Relaxed crystal structures

KAs2O3Cl (R3m), relaxed in r2SCAN+rVV10:
{"group": "R3m", "cell": {"a": 5.232, "c": 16.774}, "sites": [["K", "3a", 0, 0, 0], ["As", "3a", 0, 0, 0.7985], ["As", "3a", 0, 0, 0.4663], ["O", "9b", 0.5, 0.5, 0.0735], ["Cl", "3a", 0, 0, 0.2057]]}

NaAs2O3Cl (R3m), relaxed in r2SCAN+rVV10:
{"group": "R3m", "cell": {"a": 5.225, "c": 15.181}, "sites": [["Na", "3a", 0, 0, 0], ["As", "3a", 0, 0, 0.7829], ["As", "3a", 0, 0, 0.4503], ["O", "9b", 0.5004, 0.4996, 0.0511], ["Cl", "3a", 0, 0, 0.185]]}

NaAs2O3Cl (P6mm), relaxed in r2SCAN+rVV10:
{"group": "P6mm", "cell": {"a": 5.251, "c": 5.356}, "sites": [["Na", "1a", 0, 0, 0], ["As", "2b", "1/3", "2/3", 0.3161], ["O", "3c", 0.5, 0, 0.1301], ["Cl", "1a", 0, 0, 0.5129]]}

LiAs2O3Cl (P6mm), relaxed in r2SCAN+rVV10:
{"group": "P6mm", "cell": {"a": 5.263, "c": 4.66}, "sites": [["Li", "1a", 0, 0, 0], ["As", "2b", "1/3", "2/3", 0.304], ["O", "3c", 0.5, 0, 0.0913], ["Cl", "1a", 0, 0, 0.5129]]}

CuAs2O3Cl (P6mm), relaxed in r2SCAN+rVV10:
{"group": "P6mm", "cell": {"a": 5.323, "c": 4.443}, "sites": [["Cu", "1a", 0, 0, 0], ["As", "2b", "1/3", "2/3", 0.3056], ["O", "3c", 0.5, 0, 0.0858], ["Cl", "1a", 0, 0, 0.5128]]}

LiAs2O3Cl (Cm), relaxed in r2SCAN+rVV10:
{"group": "Cm", "cell": {"a": 9.219, "b": 5.259, "c": 4.485, "beta": 90.47}, "sites": [["Li", "2a", 0, 0, 0], ["As", "2a", 0.2622, 0, 0.6775], ["As", "2a", 0.5906, 0, 0.6788], ["O", "2a", 0.4256, 0, 0.9002], ["O", "4b", 0.1679, 0.2418, 0.8972], ["Cl", "2a", 0.9147, 0, 0.4754]]}
